Relaxed structures: amorphous Al0.9B0.1N1 on GaN

The learned potential PET-MAD made the insulator by melting and quenching. DFT then relaxed each cell, the stacks only partly.

A cell of the glass alone (Al64B7N71), relaxed in r2SCAN:
142
Lattice="11.9439 0.1737 -0.2357 0.1737 11.8503 -0.1755 -0.2357 -0.1755 11.6546" pbc="T T T"
N 0.271 5.742 0.044
Al 2.703 2.224 0.076
B 0.104 1.956 0.352
Al 5.807 9.88 0.372
Al 2.161 10.157 0.447
N 4.053 10.488 0.426
N 4.8 5.668 0.517
N 0.812 8.833 0.537
Al 11.161 9.726 0.519
N 6.501 8.174 0.61
Al 7.468 2.868 0.726
Al 10.435 5.786 0.669
Al 9.759 0.889 0.864
N 6.319 1.275 0.861
N 9.402 9.274 0.975
Al 5.013 2.589 1.214
Al 0.596 4.218 1.18
Al 8.465 7.541 1.183
N 10.764 4.126 1.296
N 11.087 11.391 1.381
N 0.66 1.271 1.516
N 3.526 1.645 1.748
Al 4.632 11.747 1.833
B 0.51 11.763 1.751
N 8.695 2.042 1.884
N 6.302 3.76 1.965
N 6.369 10.603 1.999
Al 5.562 5.436 2.236
N 9.912 6.768 2.172
N 1.594 10.859 2.198
Al 6.271 8.736 2.429
Al 7.258 0.252 2.599
Al 1.962 2.248 2.646
Al 10.025 3.179 2.619
N 1.771 4.09 2.559
Al 9.988 10.252 2.625
N 7.179 6.832 2.806
N 2.035 7.42 2.97
Al 7.385 2.974 3.216
Al 1.423 5.724 3.206
Al 1.295 9.129 3.219
Al 8.785 5.929 3.465
N 8.889 11.397 3.494
Al 10.945 7.366 3.591
N 11.326 9.227 3.642
N 5.012 8.537 3.742
Al 2.462 11.598 3.731
N 4.317 11.674 3.703
N 8.699 4.095 3.822
N 6.57 1.487 3.904
N 4.761 5.817 3.991
Al 3.545 7.355 3.987
N 10.709 2.187 4.055
N 1.818 1.477 4.316
Al 6.129 7.113 4.343
Al 9.818 0.641 4.631
N 0.22 5.923 4.582
N 2.347 9.968 4.625
Al 4.294 10.032 4.576
Al 4.859 1.336 4.699
N 9.802 6.627 4.895
Al 0.218 1.38 5.247
Al 9.653 3.263 5.201
N 4.257 2.994 5.367
Al 11.24 9.878 5.446
Al 7.202 1.018 5.528
B 11.007 5.867 5.491
N 11.406 11.787 5.498
Al 2.406 2.852 5.621
Al 4.228 4.909 5.572
N 7.165 7.775 5.714
N 2.906 7.405 5.813
N 8.825 1.642 5.947
Al 1.481 6.256 5.968
N 10.572 4.461 6.207
Al 8.964 7.549 6.182
Al 2.29 9.117 6.259
N 4.68 9.759 6.341
N 2.397 4.685 6.396
N 5.674 0.92 6.475
N 0.874 2.399 6.586
Al 6.403 9.22 6.617
N 10.025 8.955 6.7
N 11.785 6.403 6.767
N 5.096 5.862 7.018
Al 5.013 2.58 7.083
Al 0.417 4.129 7.125
N 0.629 9.486 7.128
Al 6.775 6.706 7.238
Al 4.22 7.552 7.28
Al 11.937 11.461 7.325
Al 11.554 8.072 7.534
Al 9.266 1.043 7.566
N 7.371 10.53 7.585
B 4.127 9.916 7.727
Al 9.966 5.213 7.812
N 8.599 6.461 7.766
N 6.25 3.565 8.005
N 3.107 8.908 8.021
Al 9.13 9.931 8.027
Al 5.812 -0.017 8.074
N 5.943 8.095 8.147
Al 1.614 2.084 8.249
N 3.48 2.535 8.167
N 10.26 11.443 8.227
Al 2.881 4.352 8.4
N 0.946 0.466 8.726
Al 5.503 5.034 8.733
N 4.646 10.803 8.677
N 1.172 3.896 8.812
N 8.803 1.916 9.028
Al 1.541 9.141 8.954
Al 6.678 9.457 9.088
Al 7.115 2.625 9.236
N 10.371 4.441 9.377
N 0.398 7.804 9.4
N 5.955 1.192 9.562
Al 8.308 7.036 9.581
N 8.546 8.883 9.558
N 3.942 5.17 9.711
B 1.683 0.01 9.828
Al 4.212 1.945 9.766
N 6.728 5.898 9.944
Al 9.659 0.527 9.962
Al 0.139 4.236 10.246
N 1.836 10.482 10.202
Al 9.561 3.122 10.277
Al 3.738 10.935 10.296
N 2.824 0.808 10.413
N 6.485 10.315 10.656
B 7.699 5.138 10.783
N 7.761 3.651 10.854
Al 6.649 0.247 11.002
N 8.693 11.679 11.043
B 4.115 4.602 11.089
Al 0.446 7.221 11.084
Al 8.281 9.868 11.142
N 10.516 1.651 11.17
Al 5.579 6.635 11.249
N 4.011 3.125 11.27
N 8.658 6.131 11.333
N 0.763 2.828 11.47

A cell of the glass alone (Al64B7N71), relaxed in r2SCAN:
142
Lattice="11.7311 0.2635 -0.044 0.2635 11.9011 0.0764 -0.044 0.0764 12.0819" pbc="T T T"
N 2.809 3.535 0.015
Al 4.43 2.546 0.294
Al 11.595 6.471 0.274
N 9.974 5.52 0.403
Al 5.796 10.147 0.36
N 8.759 2.739 0.599
N 11.087 8.276 0.661
N 6.055 3.223 0.8
Al 3.34 8.842 0.874
Al 5.513 7.145 1.041
N 0.252 2.145 1.12
N 7.07 6.319 1.193
Al 3.119 0.082 1.334
N 4.171 10.383 1.351
N 0.509 10.685 1.402
Al 10.336 11.189 1.431
Al 2.848 4.625 1.493
Al 10.224 2.466 1.609
Al 6.16 4.781 1.715
N 1.075 5.426 1.669
N 4.018 1.59 1.753
N 4.417 5.649 1.842
Al 0.706 8.873 1.81
Al 7.389 2.573 2.033
N 6.726 10.399 1.96
Al 0.38 0.487 2.175
Al 9.273 5.174 2.192
B 8.003 10.189 2.182
Al 0.586 3.651 2.286
Al 10.099 8.249 2.327
N 9.298 9.935 2.336
N 10.227 0.797 2.474
B 2.885 1.945 2.512
N 2.55 8.071 2.54
N 5.583 8.034 2.744
N 2.067 0.679 2.823
N 10.534 3.93 2.799
N 7.635 4.29 2.83
N 2.406 3.301 2.903
Al 5.161 9.879 2.853
Al 7.206 7.048 2.991
Al 1.081 6.577 3.124
N 9.083 6.929 3.052
Al 4.118 6.971 3.116
N 11.668 8.313 3.272
N 7.292 1.291 3.369
Al 9.034 1.124 3.832
N 4.016 10.315 4.315
Al 2.871 8.818 4.393
Al 2.611 0.127 4.518
Al 10.503 3.683 4.605
Al 7.596 4.562 4.639
Al 5.992 1.511 4.749
Al 2.469 2.982 4.81
N 7.111 6.399 4.793
Al 9.05 6.751 4.92
N 3.92 7.164 4.928
N 1.011 6.099 4.951
Al 11.811 8.015 5.111
N 3.672 1.545 5.224
N 9.808 2.039 5.215
N 0.532 3.026 5.183
N 6.78 3.135 5.491
N 9.498 5.014 5.488
N 1.483 8.918 5.633
N 1.309 11.934 5.559
Al 2.694 6.151 5.833
Al 5.609 6.727 5.799
Al 5.053 10.364 5.819
Al 11.685 1.703 5.895
N 6.01 11.911 6.031
N 2.725 4.316 6.075
Al 0.864 4.539 6.13
N 10.217 7.768 6.125
Al 8.383 2.548 6.386
N 5.995 8.514 6.536
Al 0.831 10.486 6.458
B 7.166 9.052 6.95
Al 4.268 1.096 7.042
Al 6.269 3.844 7.145
N 5.2 5.434 7.136
Al 10.197 5.992 7.105
Al 2.373 8.584 7.237
N 4.029 9.677 7.218
N 8.088 9.883 7.348
N 10.919 10.755 7.253
N 8.301 1.031 7.363
Al 9.863 9.247 7.365
Al 7.251 11.711 7.42
Al 3.797 4.053 7.494
N 2.501 6.842 7.603
B 4.973 8.699 7.66
Al 9.963 0.447 7.793
N 11.356 1.782 7.763
N 4.955 2.668 7.801
N 0.104 4.87 7.839
N 7.895 3.591 7.927
N 1.614 9.818 8.291
Al 4.156 6.308 8.434
N 8.996 6.362 8.385
N 2.717 0.594 8.469
Al 3.188 10.697 8.521
N 5.924 11.96 8.715
Al 11.439 3.47 8.816
N 4.927 7.916 8.846
Al 1.49 5.822 8.873
Al 0.956 0.97 8.983
Al 11.702 10.205 8.953
Al 8.559 2.176 9.078
N 3.15 4.836 9.114
Al 8.506 4.799 9.134
N 10.374 9.005 9.312
Al 5.627 1.819 9.35
Al 9.146 7.685 9.514
N 9.364 0.461 9.59
N 9.885 3.549 9.756
B 5.697 11.156 9.884
N 1.175 2.593 9.973
N 4.273 10.62 10.079
N 11.934 11.588 10.241
Al 3.326 0.516 10.32
N 7.195 1.865 10.323
Al 2.927 3.44 10.259
Al 4.644 8.862 10.306
N 4.274 2.057 10.581
N 0.989 6.659 10.647
B 10.504 11.755 10.587
N 7.785 4.858 10.847
Al 8.141 12 10.805
N 6.6 10.938 10.974
B 1.446 7.835 11.098
N 8.511 7.997 11.139
Al 9.899 9.155 11.391
Al 7.215 3.223 11.527
Al 9.501 4.099 11.464
N 1.9 8.984 11.698
N 9.744 11.098 11.717
N 2.152 0.401 11.772
Al 1.386 2.209 11.822
Al 1.238 10.857 11.76
Al 8.204 6.376 11.853
N 4.852 8.413 11.987

A cell of the glass alone (Al64B7N71), relaxed in r2SCAN:
142
Lattice="11.7961 -0.0896 -0.1301 -0.0896 11.6752 -0.0169 -0.1301 -0.0169 11.6775" pbc="T T T"
B 5.228 0.646 0.012
Al 3.519 7.347 -0.046
Al 8.767 3.95 0.058
Al 6.39 8.527 0.063
Al 3.431 10.197 0.15
Al 1.496 0.852 0.241
B 6.397 2.942 0.239
Al 2.345 3.941 0.217
N 6.84 6.803 0.218
Al 0.608 8.924 0.253
N 2.929 2.164 0.488
N 0.478 4.154 0.561
Al 8.644 10.77 0.665
B 11.064 11.514 0.744
N 2.785 5.87 0.998
Al 11.046 2.831 1.08
N 4.674 8.916 1.067
Al 0.868 5.888 1.172
N 0.005 1.224 1.296
N 9.567 7.261 1.283
N 7.455 9.579 1.328
N 2.313 11.202 1.257
N 5.311 0.345 1.429
Al 3.497 0.907 1.794
N 6.467 2.948 1.779
Al 6.667 6.127 1.788
Al 5.846 10.363 1.81
N 10.024 11.198 1.752
N 9.414 3.668 1.927
N 0.362 8.973 2.089
Al 8.399 8.177 2.308
Al 10.984 7.469 2.442
N 5.335 5.161 2.572
Al 3.469 5.56 2.712
Al 1.562 10.278 2.683
B 5.714 3.796 2.76
Al 10.88 9.921 2.82
Al 11.216 0.753 2.889
Al 8.06 2.83 2.891
N 0.127 5.982 2.93
Al 4.329 8.73 2.92
Al 5.764 1.401 3.005
Al 10.438 4.731 3.181
N 7.136 7.08 3.282
N 9.801 8.657 3.499
N 7.451 0.747 3.603
N 3.885 1.037 3.593
N 5.455 10.114 3.594
N 2.701 4.275 3.727
N 2.889 9.606 3.672
N 0.331 11.177 3.75
N 3.932 7.137 3.878
N 5.499 3.078 3.99
N 11.545 3.392 3.963
Al 5.562 6.293 4.152
Al 3.632 2.791 4.325
Al 1.044 4.828 4.277
Al 6.969 10.753 4.299
Al 3.903 11.008 4.396
N 10.465 1.215 4.493
N 9.65 5.567 4.639
N 8.179 3.14 4.764
Al 8.007 6.422 4.817
Al 2.799 8.27 4.847
Al 8.647 1.338 4.907
B 10.998 2.513 4.938
Al 9.422 9.011 5.206
Al 11.712 -0.044 5.348
Al 6.506 3.63 5.471
N 6.451 5.498 5.558
N 7.83 9.987 5.615
Al 9.385 4.142 5.781
N 3.349 2.577 6.103
N 8.64 7.562 6.088
N 10.602 10.258 6.057
N 1.126 5.354 6.19
N 3.708 10.917 6.23
Al 10.144 6.551 6.256
N 10.683 2.875 6.35
N 2.172 8.743 6.481
N 8.542 0.845 6.633
Al 2.479 4.125 6.73
N 1.133 0.371 6.832
Al 2.943 0.851 6.79
N 11.381 7.755 6.829
Al 7.404 8.611 6.936
Al 0.405 9.63 6.947
Al 8.998 10.806 6.857
B 3.261 9.791 7.026
Al 1.252 7.043 7.078
N 6.292 2.928 7.262
Al 11.592 4.256 7.346
Al 5.833 5.963 7.322
N 9.778 5.082 7.37
N 5.814 7.808 7.38
Al 7.085 1.294 7.602
Al 9.734 1.807 7.616
Al 4.467 2.909 7.583
N 4.065 4.853 7.666
N 1.309 3.212 7.991
N 8.682 9.585 8.206
Al 0.776 1.456 8.326
Al 10.369 8.648 8.35
N 3.82 1.364 8.481
N 3.585 9.658 8.468
N 6.427 -0.04 8.673
N 10.775 0.825 8.77
N 7.079 5.496 8.787
N 0.309 9.658 8.84
Al 9.019 5.813 8.931
N 1.809 6.97 8.859
N 8.222 2.132 9.011
Al 7.136 3.664 8.993
Al 5.055 8.331 8.958
Al 4.504 11.346 8.957
B 1.385 3.968 9.237
Al 3.262 5.655 9.182
N 0.14 4.765 9.347
Al 2.022 8.831 9.289
N 10.131 7.252 9.43
Al 7.466 10.249 9.418
Al 0.17 6.625 9.758
Al 0.007 11.219 9.784
N 1.413 0.87 10.05
Al 7.036 0.99 10.096
Al 9.57 1.252 10.135
N 2.556 4.05 10.069
N 4.464 6.738 10.126
N 6.203 9.176 10.101
Al 3.12 1.664 10.21
Al 6.209 5.827 10.472
Al 10.948 4.098 10.621
N 9.432 5.16 10.681
N 8.282 11.544 10.73
N 4.16 11.525 10.812
N 6.82 3.974 11.085
N 2.251 8.82 11.147
N 5.823 1.775 11.172
N 9.925 2.623 11.211
Al 9.945 6.835 11.296
N 11.385 10.625 11.381
N 0.057 7.073 11.578

A cell of the glass alone (Al64B7N71), relaxed in r2SCAN:
142
Lattice="11.5037 -0.0286 0.0672 -0.0286 11.5596 0.099 0.0672 0.099 12.1292" pbc="T T T"
Al 5.447 10.775 0.205
Al 10.519 5.09 0.34
Al 5.879 7.672 0.304
N 6.69 9.437 0.325
N 6.112 0.917 0.4
Al 10.619 0.158 0.776
N 3.611 2.441 0.799
N 4.174 7.988 0.868
Al 0.32 8.501 0.893
N 3.757 10.477 0.887
Al 2.866 0.649 1.126
Al 3.55 4.394 1.21
Al 5.386 2.428 1.336
N 5.615 4.345 1.257
N 7.258 7.052 1.441
N 0.09 10.29 1.36
B 3.93 9.199 1.61
N 8.938 0.276 1.868
Al 7.103 0.454 1.908
Al 7.59 8.818 1.982
N 10.712 4.621 2.102
N 11.123 1.23 2.319
Al 6.328 5.693 2.417
B 9.685 1.255 2.593
N 2.646 5.175 2.592
N 0.761 7.558 2.556
N 6.295 1.86 2.85
N 2.28 0.652 2.872
Al 11.016 2.967 2.909
Al 0.822 5.331 2.926
N 9.191 8.84 2.9
N 6.935 10.345 2.905
Al 0.635 11.222 2.867
Al 9.337 5.173 3.191
N 3.863 9.208 3.154
Al 10.569 7.789 3.284
N 9.247 2.338 3.5
Al 8.763 10.509 3.494
N 7.582 4.828 3.58
Al 7.5 2.98 3.66
Al 1.965 8.412 3.675
N 5.253 6.329 3.909
Al 3.062 10.87 3.942
N 0.795 3.576 3.977
Al 5.639 10.046 4.035
Al 2.105 2.154 4.094
Al 3.408 5.684 4.126
N 10.295 6.258 4.203
N 1.331 10.047 4.351
Al 5.447 1.511 4.456
Al 4.524 7.909 4.529
N 3.841 2.268 4.801
N 4.688 11.373 4.759
Al 6.643 5.683 5.021
N 2.804 7.43 5.059
N 9.113 11.215 5.133
Al 9.036 1.488 5.273
N 7.059 2.342 5.402
N 2.936 4.835 5.623
N 5.623 8.974 5.604
Al 0.392 3.228 5.747
Al 9.644 6.93 5.705
N 1.331 1.574 5.847
Al 4.123 3.585 5.982
N 7.793 6.704 6.132
Al 0.707 9.613 6.096
N 5.757 4.488 6.205
N 10.295 2.385 6.345
N 10.611 8.419 6.268
Al 3.046 1.289 6.388
B 6.874 3.431 6.353
B 2.543 7.593 6.528
Al 9.609 10.116 6.533
Al 4.94 10.659 6.466
B 2.206 5.156 6.751
Al 6.907 8.297 6.865
N 2.064 8.776 7.128
Al 11.454 1.024 7.188
N 1.068 4.344 7.226
N 11.238 10.746 7.301
N 7.798 3.709 7.422
N 10.243 6.211 7.38
N 3.405 11.322 7.39
N 3.515 2.682 7.475
Al 8.471 5.545 7.509
N 2.791 6.365 7.507
Al 4.835 5.851 7.601
B 10.688 7.619 7.557
N 8.237 9.427 7.702
N 6.01 11.338 7.711
Al 9.293 2.639 7.873
N 5.768 7.501 8.217
N 9.066 0.906 8.319
Al 1.856 2.957 8.306
Al 11.329 5.111 8.445
Al 2.459 10.125 8.358
Al 7.629 11.239 8.382
N 0.581 1.779 8.846
N 10.89 8.163 8.894
Al 4.656 11.613 8.887
Al 4.233 3.05 9.047
Al 6.792 4.149 8.985
N 5.042 4.683 9.012
B 2.354 6.586 8.963
Al 11.198 10.033 9.05
N 10.1 3.804 9.162
N 7.9 5.62 9.196
Al 4.484 8.403 9.2
Al 9.116 8.707 9.223
N 1.101 6.084 9.532
Al 6.872 6.953 9.743
N 1.266 10.513 9.688
N 3.392 7.11 9.832
N 3.952 10.019 9.775
N 4.804 1.551 9.97
N 2.651 3.377 9.985
Al 9.333 0.394 10.063
N 9.709 10.16 10.223
Al 0.873 0.593 10.275
Al 11.112 2.754 10.346
Al 8.828 4.45 10.327
N 7.4 11.523 10.346
Al 4.369 5.619 10.503
Al 0.266 7.552 10.506
N 7.216 3.326 10.605
N 8.056 8.076 10.565
Al 6.535 1.534 10.764
Al 1.698 4.704 10.862
Al 3.307 2.047 11.136
Al 7.938 9.901 11.076
N 10.675 1.085 11.186
N 5.905 6.347 11.189
Al 2.501 10.226 11.17
N 0.121 4.094 11.435
N 2.241 0.586 11.51
N 1.589 8.493 11.594
N 3.081 5.455 11.843
Al 6.835 4.788 11.935
Al 2.985 7.335 11.878
N 8.717 5.196 11.995
Al 8.764 7.058 12.053
N 10.67 7.188 12.136

A cell of the glass alone (Al64B7N71), relaxed in r2SCAN:
142
Lattice="12.0107 -0.132 -0.0454 -0.132 11.7082 -0.0505 -0.0454 -0.0505 11.4458" pbc="T T T"
N 5.714 2.002 0.024
N 1.003 7.268 0.213
N 11.552 10.296 0.303
N 9.607 0.355 0.358
Al 11.436 0.499 0.375
N 2.452 1.488 0.406
Al 8.989 2.056 0.374
N 3.587 3.986 0.384
N 4.153 7.844 0.47
N 8.735 5.348 0.593
Al 8.381 7.25 0.596
Al 0.891 9.186 0.57
Al 6.132 0.241 0.782
Al 10.763 4.588 0.763
Al 4.118 2.244 0.906
Al 1.869 3.528 0.909
Al 9.79 9.975 0.937
Al 2.662 11.454 0.92
N 4.465 10.963 1.027
N 10.033 7.966 1.229
Al 4.785 5.1 1.344
Al 2.513 7.384 1.457
Al 11.702 7.155 1.582
Al 7.843 4.353 2.046
Al 5.396 7.708 1.978
N 11.679 1.377 2.077
N 8.605 2.605 2.115
N 7.335 7.855 2.067
N 11.406 5.472 2.227
N 1.061 8.424 2.328
N 6.079 4.407 2.422
N 6.626 11.494 2.45
N 3.752 6.443 2.574
N 2.098 11.127 2.614
N 4.197 1.967 2.684
N 1.524 4.095 2.652
Al 7.156 9.687 2.753
Al 9.163 8.098 2.862
N 9.036 9.914 2.866
Al 4.866 10.85 2.904
Al 0.619 0.218 3.033
B 0.565 5.175 2.978
Al 7.654 1.267 3.115
Al 10.182 1.988 3.12
Al 0.657 2.647 3.337
N 5.258 9.042 3.304
Al 5.211 3.212 3.511
Al 1.399 9.654 3.586
Al 3.122 0.908 3.674
Al 2.906 5.479 4.024
N 9.199 0.846 4.202
N 11.775 10.643 4.172
N 1.475 1.371 4.328
N 11.219 3.071 4.315
N 8.566 4.845 4.341
N 0.982 5.813 4.274
Al 4.036 7.917 4.294
Al 9.85 10.782 4.325
N 6.67 2.325 4.511
B 9.083 6.058 4.468
N 4.292 11.617 4.527
N 9.752 7.243 4.555
N 4.024 4.122 4.727
N 2.602 8.959 4.847
Al 11.663 6.574 5.229
Al 9.963 3.875 5.393
Al 0.549 4.279 5.366
N 3.977 6.478 5.376
Al 5.49 1.145 5.521
Al 7.224 3.974 5.461
B 4.739 5.281 5.494
Al 0.755 0.191 5.564
Al 8.147 1.51 5.563
Al 3.51 10.423 5.669
B 3.361 3.264 5.783
N 9.468 10.083 6.012
N 5.963 5.015 6.21
N 11.153 5.051 6.168
Al 9.943 8.38 6.244
N 4.143 2.18 6.337
N 2.002 3.645 6.265
N 7.131 0.269 6.351
N 11.835 7.993 6.416
Al 1.54 8.91 6.433
N 1.813 10.78 6.439
N 8.631 3.058 6.457
N 4.574 10.044 7.113
Al 8.56 11.087 7.203
N 0.616 0.869 7.332
Al 6.112 10.966 7.475
B 1.52 11.585 7.586
Al 1.367 2.654 7.672
Al 11.283 4.758 7.979
Al 5.809 5.306 8.001
N 9.494 7.366 8.023
Al 4.347 2.277 8.138
N 2.406 8.379 8.088
Al 4.342 8.527 8.2
Al 8.859 2.728 8.302
Al 11.43 7.661 8.305
N 7.492 10.002 8.343
N 11.692 3.012 8.352
B 8.847 5.951 8.432
Al 2.083 6.608 8.35
N 9.421 0.771 8.466
Al 11.268 1.119 8.494
N 5.339 0.72 8.582
N 9.641 4.771 8.728
Al 4.001 11.068 8.698
N 7.493 5.686 8.835
N 0.325 6.228 8.752
N 5.073 6.954 8.806
N 2.184 11.395 8.865
N 2.624 2.516 9.032
N 5.015 3.835 8.972
Al 8.634 8.666 9.109
N -0.116 9.229 9.44
Al 1.66 9.643 9.429
N 4.728 9.675 9.701
N 2.731 5.714 9.772
Al 6.462 1.246 9.941
N 7.682 2.773 9.904
Al 3.361 3.993 9.899
Al 6.562 6.715 9.957
Al 6.547 9.761 9.995
Al 1.893 1.169 10.099
Al 8.797 11.437 10.114
Al 11.649 2.93 10.233
N 9.619 9.773 10.23
N 0.033 1.235 10.261
Al 8.741 4.377 10.336
B 11.043 9.73 10.356
Al 1.008 5.843 10.505
Al 4.198 6.571 10.465
N 7.491 8.14 10.542
Al 5.998 3.693 10.554
N 6.986 11.407 10.692
N 10.071 3.22 11.108
N 5.673 5.546 11.185
N 2.211 9.963 11.179
N 0.505 4.281 11.314
Al 3.977 9.513 11.346

A cell of the glass alone (Al64B7N71), relaxed in r2SCAN:
142
Lattice="12.3112 0.0041 0.1123 0.0041 12.1989 0.0002 0.1123 0.0002 12.0987" pbc="T T T"
N 5.558 4.475 0.061
N 5.514 7.518 0.401
Al 11.413 10.489 0.44
Al 1.865 2.943 0.683
N 0.178 6.102 0.744
Al 3.783 7.824 0.777
N 0.029 11.892 0.781
N 3.399 11.43 0.931
Al 1.738 0.184 1.044
N 8.531 4.177 1.02
N 11.883 8.752 1.026
N 8.943 1.446 1.122
N 11.804 2.971 1.139
N 3.485 3.587 1.219
Al 6.832 8.521 1.281
Al 6.708 4.216 1.442
N 8.552 7.444 1.364
N 9.643 10.352 1.352
Al 1.045 7.813 1.612
Al 10.061 8.494 1.746
Al 8.845 12 1.68
Al 9.862 2.874 1.832
Al 8.814 5.723 2.038
N 2.793 8.417 2.187
Al 4.598 11.207 2.28
N 1.527 1.535 2.414
N 5.975 9.709 2.576
N 5.917 0.292 2.697
B 5.967 1.602 2.658
N 5.93 2.961 2.736
Al 12.158 5.534 2.688
Al 4.031 3.822 2.912
N 10.343 5.332 2.942
Al 12.317 2.603 2.979
N 7.078 5.367 2.958
N 0.88 6.981 3.289
Al 10.022 10.432 3.291
N 8.639 11.659 3.532
Al 2.716 1.086 3.65
N 10.522 2.218 3.552
Al 2.767 7.11 3.63
N 10.459 8.706 3.559
N 0.605 4.226 3.729
Al 2.622 9.748 3.737
Al 6.872 11.116 3.666
N 3.557 5.423 3.934
B 7.185 6.419 3.945
N 3.413 11.51 3.908
Al 6.847 3.883 4.14
N 11.292 11.513 4.078
Al 5.394 8.839 4.248
Al 10.019 0.575 4.266
Al 12.188 8.189 4.322
N 0.888 9.755 4.294
B 12.329 10.753 4.282
N 3.288 2.706 4.364
Al 9.512 5.063 4.577
N 8.451 6.573 4.646
N 6.123 7.148 4.633
Al 2.19 4.272 4.685
N 3.535 8.5 4.797
Al 9.776 7.762 4.928
N 8.319 3.644 5.105
N 5.984 10.472 5.145
Al 9.958 2.808 5.275
Al 4.871 5.811 5.284
Al 12.238 5.337 5.42
Al 4.626 2.576 5.603
N 5.659 4.076 5.573
N 11.461 7.09 5.614
Al 4.388 11.487 5.596
N 10.74 4.383 5.813
N 9.866 1.15 5.991
Al 7.481 7.248 6.149
N 4.852 0.957 6.291
N 1.522 4.981 6.367
N 9.144 8.342 6.52
Al 3.53 8.455 6.744
Al 7.3 3.949 6.821
N 4.272 6.603 6.849
Al 5.991 10.11 6.937
B 9.78 0.608 7.189
N 4.109 10.255 7.152
Al 10.754 7.626 7.257
N 7.117 5.846 7.381
N 6.562 8.46 7.389
Al 10.446 4.453 7.594
Al 6.031 0.993 7.676
Al 2.783 5.903 7.679
Al 8.229 8.927 7.895
Al 0.992 4.06 7.95
Al 5.715 6.873 8.026
N 6.929 2.461 8.083
N 8.793 3.923 8.138
N 6.409 11.449 8.236
N 10.159 6.191 8.289
N 2.526 7.802 8.325
N 11.695 8.761 8.302
N 9.627 0.051 8.367
N 11.709 3.458 8.463
Al 8.375 5.662 8.724
B 8.041 2.931 8.894
N 2.425 4.578 8.935
Al 0.805 7.961 8.852
Al 4.555 10.975 8.867
Al 8.063 11.468 9.099
N 8.786 9.717 9.318
Al 10.556 9.146 9.659
N 5.291 7.081 9.807
N 3.92 0.13 9.932
Al 10.642 3.01 9.887
Al 10.937 6.163 9.932
Al 3.59 7.946 9.94
Al 10.423 12.078 10.036
N 0.367 6.812 10.185
N 8.569 2.813 10.276
B 2.602 4.065 10.3
N 4.462 9.668 10.323
Al 3.255 1.631 10.629
N 7.873 5.925 10.607
N 10.914 1.44 10.804
N 3.82 3.377 10.752
N 10.848 10.491 10.836
N 8.483 11.988 10.822
N 10.653 4.612 10.933
N 10.247 7.67 10.89
Al 5.912 8.601 10.878
Al 5.993 5.985 11.187
N 1.538 4.24 11.323
Al 8.798 4.394 11.298
Al 1.603 6.079 11.348
Al 8.886 10.266 11.269
Al 3.881 11.134 11.306
Al 8.939 1.431 11.425
N 2.798 7.394 11.528
Al 8.569 7.441 11.531
N 1.808 1.451 11.714
N 7.532 9.069 11.652
Al 11.8 7.493 11.831
Al 12.197 1.29 12.109
B 4.38 3.81 12.11
Al 12.072 4.421 12.09
